Relaxed surfaces of BiTi2O6 (P-31m)

Miller indices refer to the conventional cell with roughly a = 5.1 Å, c = 9.4 Å. A slab's termination, or an adsorbate's site, needn't be the most stable one. Unless it was free, the lattice is the bulk crystal's, which may come from another functional.

A (21-31) slab (14 Bi, 84 O and 28 Ti atoms), relaxed in r2SCAN with the first 45 atoms held:
126
Lattice="10.7113 0 0 -4.5922 12.0864 0 0 0 26.2435" pbc="T T F"
O -0.711 9.718 11.209
Ti 7.008 6.214 11.37
O 2.238 10.085 11.354
O 3.981 2.462 11.48
Bi 7.803 2.557 11.517
O 0.914 2.652 11.554
O -1.935 7.115 11.68
Ti 4.007 10.987 11.664
O 1.014 7.482 11.825
Ti 2.783 8.352 12.214
O 5.659 11.78 12.172
O 2.908 0.019 12.3
O 7.588 4.525 12.293
Bi 3.672 4.649 12.342
O -0.245 4.772 12.391
O 4.435 9.279 12.384
Ti 4.56 0.945 12.47
O -2.908 9.604 12.512
O 6.329 1.816 12.859
O 9.278 2.182 13.004
Ti -1.256 10.397 13.02
O 6.429 6.646 13.13
Bi -0.46 6.741 13.167
O 3.362 6.835 13.204
Ti 0.335 3.084 13.314
O 0.513 11.299 13.33
O 3.462 11.666 13.475
O 1.988 3.877 13.822
Ti 9.823 0.45 13.864
O -0.676 8.709 13.943
O 0.764 1.376 14.034
O 5.355 4.202 13.95
Bi 6.119 8.833 13.992
O 2.203 8.956 14.041
Ti 7.008 5.129 14.12
O 4.131 1.701 14.162
O -1.935 5.999 14.509
Ti 5.784 2.495 14.67
O 1.014 6.366 14.654
O -1.835 10.83 14.78
Bi 1.987 10.924 14.817
O 5.81 11.019 14.854
O 7.553 3.396 14.98
Ti 2.783 7.268 14.964
O -0.21 3.763 15.125
O -2.563 11.454 7.001
O -1.24 4.152 7.443
O 6.491 9.11 7.62
Bi 2.432 4.206 7.716
O 3.215 10.851 7.733
Ti 3.401 0.255 7.828
O 4.843 1.39 7.864
O 8.275 1.646 8.023
Ti -2.747 9.927 8.128
O 5.358 6.196 8.16
Bi -1.656 6.107 8.262
O 2.198 6.143 8.269
O -0.646 10.723 8.431
Ti 9.673 2.687 8.47
O 2.177 11.434 8.454
Ti 8.664 0.06 8.928
O 0.91 3.381 8.903
O -0.308 0.845 8.983
O 4.098 3.781 8.968
Bi 5.024 8.304 9.008
O -1.915 8.418 9.008
O 1.06 8.495 9.082
Ti 5.688 4.859 9.225
O 2.811 1.151 9.272
Ti 4.697 1.979 9.647
O 7.539 5.421 9.612
O -0.174 5.887 9.734
Ti 1.588 6.926 9.842
O -3.148 10.447 9.838
Bi 0.802 10.363 9.899
O 6.325 2.936 9.975
O 4.624 10.573 9.953
O 9.292 3.286 10.183
O 5.154 0.354 10.598
Ti 0.477 4.247 10.605
O 3.204 7.578 10.555
O 6.554 7.907 10.554
Bi 1.15 0.507 10.707
O 8.046 0.61 10.707
O 2.053 5.084 10.783
Ti -2.412 8.853 10.769
O 5.287 5.514 10.869
Ti 1.377 4.589 15.492
O 4.51 8.03 15.484
O 6.343 0.797 15.65
Bi 2.57 0.895 15.565
O 9.16 0.981 15.662
O -3.007 8.444 15.724
O 3.195 5.589 15.813
O 6.609 5.929 15.773
Ti -1.371 9.384 15.93
O 0.507 10.261 16.171
O 5.08 2.915 16.345
Ti -2.49 6.722 16.256
O 3.389 10.572 16.338
O 2.173 2.934 16.379
Bi 8.84 2.906 16.618
O -0.752 7.666 16.64
Ti 5.081 11.42 16.566
O 2.249 8.068 16.725
O 0.935 0.113 16.934
O 3.861 0.618 17.226
Ti 4.12 8.65 17.17
Ti 5.787 1.431 17.349
Bi 4.765 5.212 17.283
O 0.946 4.883 17.396
O -1.652 10.179 17.515
O -1.833 5.363 17.59
O 5.423 9.904 17.589
O 7.184 2.378 17.893
Ti 0.091 10.806 17.916
Ti 1.902 3.501 18.098
O 7.887 6.186 18.097
Bi 0.774 7.403 18.082
O 4.418 7.226 18.156
O 9.586 0.399 18.339
O 5.752 0.048 18.587
Ti 0.56 0.434 18.618
O 3.407 4.175 18.675
O 0.637 9.367 18.845
O 1.095 2.083 19.051

A (10-10) slab (6 Bi, 36 O and 12 Ti atoms), relaxed in r2SCAN with the first 24 atoms held:
54
Lattice="5.1203 0 0 0 9.4082 0 0 0 28.003" pbc="T T F"
Bi 2.56 0 11.784
O 4.477 1.395 11.784
O 0.804 3.503 11.784
Bi 2.56 4.704 11.784
O 4.316 5.905 11.784
O 0.644 8.013 11.784
Ti 0 2.405 13.262
O 3.438 3.503 13.305
O 1.682 5.905 13.305
Ti 0 7.003 13.262
O 1.602 1.395 13.444
O 3.518 8.013 13.444
O 4.162 1.395 14.559
O 0.958 8.013 14.559
Ti 2.56 2.405 14.741
O 0.878 3.503 14.698
O 4.242 5.905 14.698
Ti 2.56 7.003 14.741
Bi 0 0 16.219
O 1.917 1.395 16.219
O 3.365 3.503 16.219
Bi 0 4.704 16.219
O 1.756 5.905 16.219
O 3.204 8.013 16.219
O 1.866 1.308 7.441
O 3.255 8.1 7.441
Bi 0 0 7.499
O 4.257 1.399 8.887
Ti 2.424 2.132 8.869
Ti 2.696 7.276 8.869
O 0.863 8.009 8.887
O 1.052 3.383 9.048
O 4.068 6.025 9.048
O 1.598 1.189 10.228
Ti 5.113 2.569 10.24
Ti 0.007 6.839 10.24
O 3.522 8.219 10.228
O 3.458 3.479 10.274
O 1.662 5.929 10.274
O 4.232 1.305 17.804
Ti 2.627 2.247 17.784
O 0.951 3.578 17.751
O 4.17 5.83 17.751
Ti 2.493 7.162 17.784
O 0.888 8.103 17.804
O 1.548 1.392 18.929
O 3.572 8.016 18.929
Ti 0.151 2.61 19.128
Ti 4.969 6.798 19.128
O 3.445 3.378 19.178
O 1.675 6.03 19.178
O 0.711 3.392 20.587
Bi 2.56 4.704 20.606
O 4.41 6.016 20.587

A (21-31) slab (14 Bi, 84 O and 28 Ti atoms), relaxed in r2SCAN with the first 53 atoms held:
126
Lattice="10.7113 0 0 -4.5922 12.0864 0 0 0 27.1545" pbc="T T F"
O 0.764 3.412 11.342
Ti 4.007 12.071 11.384
O 4.131 3.737 11.471
O -1.899 8.244 11.464
Bi 4.895 8.368 11.512
O 10.251 0.911 11.554
Ti 5.784 4.664 11.641
O 0.979 8.491 11.561
O 2.908 1.237 11.682
O 7.553 5.534 12.03
Ti 4.56 2.03 12.191
O -0.21 5.901 12.174
O -3.059 10.365 12.3
Bi 0.764 10.459 12.337
O 4.586 10.554 12.375
O 6.329 2.931 12.501
Ti 1.559 6.803 12.484
O 9.278 3.298 12.645
Ti 0.335 4.169 13.034
O 3.212 7.596 12.992
O 5.14 0.342 13.114
O 6.579 7.921 13.121
Bi 1.224 0.465 13.162
O 8.019 0.588 13.211
O 1.988 5.095 13.204
O 5.355 5.42 13.333
Ti -2.48 8.848 13.291
O -0.711 9.718 13.68
Ti 7.008 6.214 13.841
O 2.238 10.085 13.824
O 3.981 2.462 13.95
Bi 7.803 2.557 13.988
O 0.914 2.652 14.025
Ti 4.007 10.987 14.134
O -1.935 7.115 14.151
O 1.014 7.482 14.295
O 5.659 11.78 14.642
Ti 2.783 8.352 14.684
O 2.908 0.019 14.771
O 7.588 4.525 14.764
Bi 3.672 4.649 14.813
Ti 4.56 0.945 14.941
O -0.245 4.772 14.861
O 4.435 9.279 14.854
O -2.908 9.604 14.983
O 6.329 1.816 15.33
O 9.278 2.182 15.474
Ti -1.256 10.397 15.491
O 6.429 6.646 15.6
Bi -0.46 6.741 15.638
O 3.362 6.835 15.675
Ti 0.335 3.084 15.784
O 0.513 11.299 15.801
O 6.191 9.929 7.59
O 5.649 7.192 7.835
O 2.189 11.983 8.339
Bi -4.554 11.991 8.422
O 4.097 4.929 8.548
Ti 6.81 8.512 8.458
O 1.655 9.211 8.612
O -2.16 9.129 8.842
O 2.967 1.993 8.99
Ti 5.594 5.807 9.012
O -0.264 2.009 9.056
Bi 6.591 1.977 9.087
O 7.542 6.614 9.211
Ti 2.728 10.562 9.23
O -0.118 7.034 9.421
O 4.517 11.284 9.648
O -2.877 11.633 9.718
Bi 2.607 4.05 9.814
Ti 1.411 7.84 9.841
O 6.325 4.232 9.899
O -1.434 4.287 9.905
Ti 3.278 0.613 10.022
O 3.449 8.72 10.08
O 6.422 9.091 10.224
O 5.116 1.268 10.443
O 8.042 1.651 10.538
Ti -2.33 9.804 10.48
Ti -0.835 2.682 10.61
Bi -1.688 6.197 10.588
O 2.174 6.377 10.739
O 5.119 6.354 10.762
O -0.646 10.794 10.772
O 2.245 11.125 10.973
O 3.454 11.668 15.927
O 2.055 3.796 16.281
Ti 9.723 0.453 16.355
O -0.648 8.706 16.427
Bi 6.211 8.78 16.406
O 5.301 4.17 16.512
O 2.197 8.97 16.491
O 0.782 1.368 16.568
O 4.197 1.747 16.605
Ti 6.848 5.12 16.735
Ti 5.923 2.318 17.048
O -1.924 6.045 16.964
O 0.954 6.393 17.186
O -1.854 10.815 17.218
O 5.896 10.827 17.215
Bi 1.91 10.931 17.297
O -0.215 3.854 17.512
Ti 2.688 7.193 17.503
O 7.478 3.412 17.576
O 4.595 8.17 17.725
Ti 1.675 4.469 17.943
O -3.089 8.496 17.896
O 6.328 0.822 18
O 9.325 0.825 18.137
Bi 2.281 1.07 18.124
Ti -1.103 9.345 18.133
O 3.116 5.555 18.177
O 6.626 5.981 18.296
O 0.449 10.184 18.576
Ti -2.377 6.618 18.688
O 3.432 10.629 18.686
Bi 9.098 3.211 18.943
O 1.914 3.049 18.981
Ti 5.556 11.383 18.967
O 2.546 7.971 19.232
Ti 4.016 8.994 19.24
O -1.33 8.018 19.366
O 0.918 0.097 19.474
O -1.763 5.218 19.622
O 5.367 9.908 20.099

A (21-30) slab (14 Bi, 84 O and 28 Ti atoms), relaxed in r2SCAN with the first 48 atoms held:
126
Lattice="9.4082 0 0 0 13.5471 0 0 0 27.0115" pbc="T T F"
O 3.503 0.636 11.281
Bi 0 9.677 11.329
Bi 4.704 9.677 11.329
O 5.905 5.17 11.377
O 1.395 5.2 11.535
O 1.395 2.416 11.751
O 5.905 2.295 11.856
Ti 2.405 6.774 11.888
Ti 7.003 6.774 11.888
O 3.503 11.336 11.904
O 8.013 11.488 11.957
Ti 2.405 3.871 12.447
Ti 7.003 3.871 12.447
O 1.395 12.704 12.378
O 5.905 12.856 12.431
O 3.503 8.349 12.479
O 8.013 8.228 12.584
O 8.013 5.444 12.799
Bi 0 0.968 13.005
Bi 4.704 0.968 13.005
O 3.503 5.474 12.957
O 5.905 10.008 13.054
O 1.395 10.039 13.212
O 1.395 7.255 13.427
O 5.905 7.133 13.532
O 3.503 2.627 13.58
O 8.013 2.779 13.633
Ti 2.405 11.612 13.564
Ti 7.003 11.612 13.564
O 1.395 3.995 14.054
O 5.905 4.147 14.107
Ti 2.405 8.709 14.123
Ti 7.003 8.709 14.123
O 3.503 13.188 14.155
O 8.013 13.066 14.26
O 8.013 10.282 14.475
O 3.503 10.312 14.633
O 5.905 1.299 14.73
Bi 0 5.806 14.681
Bi 4.704 5.806 14.681
O 1.395 1.33 14.888
O 1.395 12.093 15.103
Ti 2.405 2.903 15.24
Ti 7.003 2.903 15.24
O 5.905 11.971 15.208
O 3.503 7.465 15.256
O 8.013 7.617 15.309
O 1.395 8.833 15.73
O 6.051 11.66 7.476
O 1.327 11.742 7.554
O 1.831 8.999 7.947
O 6.71 8.987 7.931
Bi 4.682 13.464 8.048
Bi 0.034 13.517 8.174
O 1.399 6.246 8.543
O 5.718 6.306 8.549
O 3.43 1.564 8.628
O 8.031 1.693 8.63
Ti 2.2 10.685 8.632
Ti 6.932 10.717 8.623
O 1.264 3.138 8.986
O 5.86 3.318 8.996
Ti 2.239 7.683 9.118
Ti 6.807 7.666 9.192
O 3.468 12.121 9.201
O 8.144 12.162 9.22
O 3.591 9.304 9.638
O 5.916 0.321 9.725
Bi 0.167 4.798 9.691
Bi 4.776 4.869 9.741
O 8.225 9.302 9.661
O 1.305 0.313 9.851
Ti 2.341 2.081 9.926
Ti 6.978 2.086 9.958
O 3.477 6.52 10.238
O 1.288 10.994 10.226
O 5.96 10.988 10.189
O 7.957 6.663 10.252
O 3.434 3.583 10.721
O 1.301 7.946 10.748
O 5.894 8.008 10.771
Ti 2.506 12.697 10.818
Ti 7.052 12.754 10.785
O 7.972 3.418 10.896
O 8.035 0.648 11.165
O 5.912 8.983 15.745
Ti 6.942 0.009 15.806
O 3.592 4.426 15.822
Ti 2.425 0.11 15.879
O 8.205 4.29 15.908
Bi 0.089 10.616 16.13
O 8.059 1.55 16.203
O 3.533 1.586 16.33
Bi 4.744 10.618 16.284
O 5.915 6.117 16.396
O 1.324 6.116 16.605
O 1.437 3.442 16.71
O 5.978 3.401 16.737
O 8.272 12.272 16.843
Ti 6.986 7.571 16.979
O 3.584 12.291 16.957
Ti 2.388 7.518 17.079
O 8.231 9.367 17.336
Ti 7.245 4.696 17.42
Ti 2.671 4.757 17.424
O 1.477 0.105 17.458
O 6.167 0.068 17.482
O 3.524 9.363 17.46
O 7.982 6.352 17.82
O 3.483 6.362 17.882
O 1.194 10.985 17.859
Bi 9.276 2.016 17.987
O 5.933 11.003 17.96
Bi 4.669 2.014 18.172
Ti 7.457 12.638 18.512
O 3.334 3.626 18.631
O 7.92 3.576 18.623
O 6.255 8.264 18.603
Ti 2.675 12.671 18.581
O 1.559 8.209 18.65
Ti 2.296 9.832 18.732
Ti 7.104 9.828 18.701
O 8.318 0.457 19.168
O 3.525 0.465 19.266
O 7.767 11.228 19.694
O 2.87 11.235 19.763

A (10-11) slab (6 Bi, 36 O and 12 Ti atoms), relaxed in r2SCAN with the first 21 atoms held:
54
Lattice="5.1203 0 0 2.5602 10.4009 0 0 0 27.1545" pbc="T T F"
O 4.162 9.065 11.361
Ti 2.56 10.056 11.627
O 4.316 3.451 11.782
O 3.438 0.63 12.134
O 6.722 8.59 12.369
O 5.764 5.358 12.681
Ti 5.12 9.425 12.964
O 1.682 2.802 13.158
Bi 2.56 6.62 13.276
O 0.878 0.036 13.394
Ti 5.12 3.814 13.588
O 4.477 7.882 13.871
O 3.518 4.65 14.182
O 4.242 2.208 14.418
O 5.925 9.789 14.77
Ti 2.56 3.184 14.925
O 6.079 4.175 15.191
Bi 5.12 0.474 15.282
O 6.722 7.174 15.372
Ti 5.12 8.165 15.638
O 1.756 1.56 15.793
O 4.176 0.758 7.272
Ti 2.568 1.384 7.908
O 1.07 2.355 8.048
O 4.205 10.312 8.349
Ti 5.157 0.95 8.817
O 3.3 7.317 8.793
O 4.109 4.691 9.324
O 3.477 1.874 9.437
Bi 5.035 8.393 9.438
Ti 2.746 5.889 9.725
O 7.114 9.815 9.878
O 6.066 6.485 10.082
O 1.714 4.087 10.408
O 0.854 1.282 10.742
Ti 5.162 4.931 10.767
Bi 2.547 2.372 11.294
O 3.579 6.19 11.309
O 3.432 9.135 16.155
O 4.141 6.612 16.383
O 3.271 3.623 16.642
O 4.168 0.965 17.141
Bi 5.214 4.797 17.059
Ti 2.478 7.474 17.208
O 5.959 8.584 17.392
Ti 2.532 2.164 17.734
O 1.652 5.916 17.877
O 0.908 3.042 18.117
O 1.686 0.582 18.528
O 3.299 7.946 18.695
Ti 4.984 1.249 18.794
O 3.602 2.503 19.106
Bi 5.089 9.137 19.244
O 6.977 10.369 19.798

A (10-13) slab (8 Bi, 48 O and 16 Ti atoms), relaxed in r2SCAN with the first 28 atoms held:
72
Lattice="5.1203 0 0 2.5602 16.2937 0 0 0 24.8266" pbc="T T F"
O 6.722 11.214 10.554
Ti 2.56 12.855 10.63
O 3.365 14.696 10.673
O 0.958 5.982 10.836
O 4.242 2.168 10.951
O 4.477 9.859 11.512
Ti 5.12 11.648 11.483
O 5.998 13.455 11.551
Bi 5.12 15.39 11.653
O 1.682 1.031 11.756
Ti 2.56 2.837 11.824
O 3.204 4.627 11.794
O 3.438 12.317 12.356
O 1.602 8.503 12.471
O 6.876 16.083 12.634
Ti 5.12 1.63 12.677
O 0.958 3.272 12.753
Bi 5.12 5.432 12.934
O 4.162 7.593 13.115
Ti 5.12 9.235 13.19
O 5.925 11.076 13.234
O 3.518 2.362 13.397
O 4.242 14.841 13.512
Ti 2.56 8.028 14.044
O 1.917 6.238 14.073
O 3.438 9.834 14.112
Bi 2.56 11.769 14.214
O 6.803 13.704 14.316
O 5.677 10.624 7.388
O 6.634 15.632 7.368
O 4.746 7.479 7.561
Bi 5.223 12.676 7.948
O 4.177 14.83 7.885
O 3.314 1.917 8.06
Ti 4.981 9.163 8.157
Ti 2.693 0.234 8.256
O 1.586 5.651 8.452
Ti 2.64 15.271 8.726
O 0.894 0.731 8.847
O 3.37 9.712 8.812
O 7.045 13.342 8.89
Ti 5.216 6.426 9.046
Bi 5.026 2.728 9.094
O 4.182 4.831 9.095
O 5.947 8.413 9.563
O 6.032 15.921 9.815
O 4.246 12.184 9.855
O 1.842 3.417 10.092
Ti 2.473 5.267 10.06
O 3.472 7.043 10.21
Bi 2.611 8.912 10.531
O 0.632 1.025 14.312
Ti 2.636 15.459 14.412
O 4.207 4.879 14.839
O 5.959 8.731 14.861
O 4.337 12.412 15.123
Bi 2.736 1.861 15.401
O 6.122 15.969 15.379
Ti 5.145 14.359 15.467
O 1.708 3.864 15.719
O 3.253 7.576 15.82
Ti 2.542 5.618 15.936
O 3.571 15.111 15.937
O 1.772 11.169 15.992
Ti 5.029 4.318 16.367
O 4.422 2.605 16.454
Ti 5.279 11.726 16.58
O 0.976 6.03 16.759
Bi 5.062 8.206 16.765
O 5.565 13.482 17.028
O 3.664 5.19 17.294
O 4.56 10.275 17.331

A (11-21) slab (10 Bi, 60 O and 20 Ti atoms), relaxed in r2SCAN with the first 30 atoms held:
90
Lattice="8.8687 0 0 -4.4343 9.7504 0 0 0 26.9788" pbc="T T F"
O 4.434 2.522 11.303
Ti 2.956 3.665 11.659
Ti 5.912 3.665 11.659
O 4.434 4.936 12.147
O -1.521 4.955 12.218
O 1.521 4.955 12.218
Bi 0 1.344 12.291
O -2.914 7.484 12.364
O 0 7.503 12.434
O 2.914 7.484 12.364
Ti -1.478 8.774 12.922
Ti 1.478 8.774 12.922
O 4.434 0.167 13.278
O 2.774 3.111 13.47
O 6.094 3.111 13.47
Bi 4.434 6.556 13.526
O 1.66 0.25 13.582
O 7.209 0.25 13.582
O 0 3.194 13.774
Ti -1.478 4.337 14.13
Ti 1.478 4.337 14.13
O 0 5.608 14.617
O 2.914 5.628 14.688
O 5.955 5.628 14.688
Bi 4.434 2.017 14.761
O -1.521 8.156 14.834
O 1.521 8.156 14.834
O 4.434 8.175 14.905
Ti -2.956 9.447 15.392
Ti 2.956 9.447 15.392
O -2.854 6.578 7.284
O 2.854 6.578 7.284
O 0 6.274 7.557
Bi 4.434 9.739 7.68
O 0 8.74 7.919
Ti -1.42 7.33 8.027
Ti 1.42 7.33 8.027
O 2.816 1.936 8.401
O 6.053 1.936 8.401
Bi 4.434 5.489 8.359
O 0 1.9 8.599
O -2.778 8.885 8.681
O 2.778 8.885 8.681
Bi 4.434 0.822 9.332
Ti 1.606 2.912 9.305
Ti 7.263 2.912 9.305
O 0 4.225 9.638
O 2.741 4.278 9.846
O 6.128 4.278 9.846
O -1.5 6.889 9.856
O 1.5 6.889 9.856
O 4.434 6.944 9.921
Ti -2.954 8.186 10.481
Ti 2.954 8.186 10.481
O 4.434 9.338 10.824
O 1.665 2.299 11.017
O 7.203 2.299 11.017
Bi 0 5.836 11.027
O -1.683 9.322 11.16
O 1.683 9.322 11.16
O 0 0.913 15.8
O -1.57 3.678 15.988
O 1.57 3.678 15.988
Bi 0 7.279 15.961
O 2.821 0.925 16.067
O 6.048 0.925 16.067
O 4.434 3.717 16.285
Ti 2.949 4.836 16.673
Ti 5.92 4.836 16.673
O 4.434 6.159 16.943
O -1.523 6.29 17.12
O 1.523 6.29 17.12
Bi 0 2.693 17.334
O -2.933 8.85 17.33
O 2.933 8.85 17.33
O 0 8.771 17.405
Ti 2.871 0.512 17.833
Ti 5.998 0.512 17.833
O 1.549 1.659 18.331
O 7.32 1.659 18.331
Bi 4.434 7.672 18.294
O 2.708 4.502 18.416
O 6.161 4.502 18.416
O 4.434 1.14 18.58
O 0 4.352 18.583
Ti -1.538 5.855 18.909
Ti 1.538 5.855 18.909
O -2.855 7.089 19.485
O 2.855 7.089 19.485
O 0 6.391 19.789

A (11-26) slab (16 Bi, 96 O and 32 Ti atoms), relaxed in r2SCAN with the first 54 atoms held:
144
Lattice="8.8687 0 0 0 18.0132 0 0 0 25.2905" pbc="T T F"
Ti 1.478 3.439 10.648
Ti 7.391 3.439 10.648
Ti 2.956 12.391 10.738
Ti 5.912 12.391 10.738
O 2.774 2.095 11.008
O 6.094 2.095 11.008
O 0 2.363 11.173
O 1.521 11.068 11.216
O 7.348 11.068 11.216
O 4.434 11.131 11.255
Bi 0 0 11.362
Bi 4.434 9.007 11.362
O 1.521 6.945 11.507
O 4.434 6.882 11.468
O 7.348 6.945 11.507
O 0 15.65 11.55
O 2.774 15.918 11.715
O 6.094 15.918 11.715
Ti 2.956 5.622 11.985
Ti 5.912 5.622 11.985
Ti 1.478 14.574 12.075
Ti 7.391 14.574 12.075
O 1.66 4.278 12.345
O 7.209 4.278 12.345
O 4.434 4.546 12.51
O 0 13.314 12.592
O 2.914 13.252 12.553
O 5.955 13.252 12.553
Bi 4.434 2.183 12.699
Bi 0 11.19 12.699
O 0 9.065 12.806
O 2.914 9.128 12.844
O 5.955 9.128 12.844
O 4.434 17.833 12.888
O 1.66 0.088 13.052
O 7.209 0.088 13.052
Ti 1.478 7.806 13.322
Ti 7.391 7.806 13.322
Ti 2.956 16.757 13.412
Ti 5.912 16.757 13.412
O 2.774 6.461 13.683
O 6.094 6.461 13.683
O 0 6.73 13.847
O 1.521 15.435 13.891
O 7.348 15.435 13.891
O 4.434 15.497 13.929
Bi 0 4.366 14.036
Bi 4.434 13.373 14.036
O 4.434 11.249 14.143
O 0 2.003 14.225
O 1.521 11.311 14.181
O 7.348 11.311 14.181
O 2.774 2.272 14.389
O 6.094 2.272 14.389
O 0 0.098 7.347
Bi 0 2.192 7.403
O 2.605 0.515 7.549
O 6.263 0.515 7.549
O 4.434 9.27 7.518
Bi 4.434 11.308 7.585
O 1.784 9.423 7.709
O 7.084 9.423 7.709
O 4.434 6.928 8.109
Ti 1.598 17.085 8.135
Ti 7.271 17.085 8.135
O 2.807 15.752 8.197
O 6.061 15.752 8.197
Ti 2.879 8.034 8.259
Ti 5.99 8.034 8.259
O 0 15.889 8.415
O 1.56 6.818 8.554
O 7.309 6.818 8.554
O 4.434 2.432 8.732
Bi 4.434 4.623 8.745
O 1.518 2.642 8.808
O 7.351 2.642 8.808
O 0 11.305 8.821
Bi 0 13.833 8.859
O 2.847 11.553 8.982
O 6.022 11.553 8.982
Ti 2.97 1.26 9.191
Ti 5.898 1.26 9.191
Ti 1.412 10.211 9.303
Ti 7.457 10.211 9.303
O 4.434 0.112 9.69
Bi 4.434 15.898 9.667
O 1.68 17.849 9.778
O 7.189 17.849 9.778
O 2.918 8.877 9.904
O 5.95 8.877 9.904
O 0 8.988 9.876
O 0 4.719 10.047
Bi 0 6.801 9.969
O 2.904 4.821 10.175
O 5.964 4.821 10.175
O 4.434 13.379 10.167
O 1.6 13.715 10.304
O 7.269 13.715 10.304
Ti 2.949 10.028 14.707
Ti 5.919 10.028 14.707
Ti 1.509 0.969 14.788
Ti 7.36 0.969 14.788
O 1.534 8.672 15.046
O 7.335 8.672 15.046
O 4.434 8.774 15.108
O 2.937 17.579 15.226
O 5.931 17.579 15.226
Bi 4.434 6.5 15.344
O 0 17.651 15.32
Bi 0 15.586 15.364
O 2.92 13.462 15.525
O 5.949 13.462 15.525
O 4.434 4.439 15.555
O 1.605 4.509 15.611
O 7.263 4.509 15.611
O 0 13.399 15.586
Ti 1.495 12.13 16.113
Ti 7.374 12.13 16.113
Ti 2.82 3.05 16.229
Ti 6.049 3.05 16.229
O 2.69 10.724 16.334
O 6.178 10.724 16.334
Bi 0 8.847 16.509
O 1.736 1.676 16.552
O 7.132 1.676 16.552
O 4.434 2.103 16.648
O 0 6.441 16.614
O 0 11.038 16.57
Bi 4.434 17.948 16.644
O 4.434 15.405 16.73
O 2.93 6.773 16.761
O 5.938 6.773 16.761
O 1.493 15.619 16.88
O 7.376 15.619 16.88
Ti 1.753 5.464 17.16
Ti 7.116 5.464 17.16
Ti 2.73 14.423 17.152
Ti 6.138 14.423 17.152
O 1.868 12.97 17.728
O 7.001 12.97 17.728
O 2.582 4.09 17.856
O 6.286 4.09 17.856
O 0 6.068 18.066
O 4.434 14.961 18.16
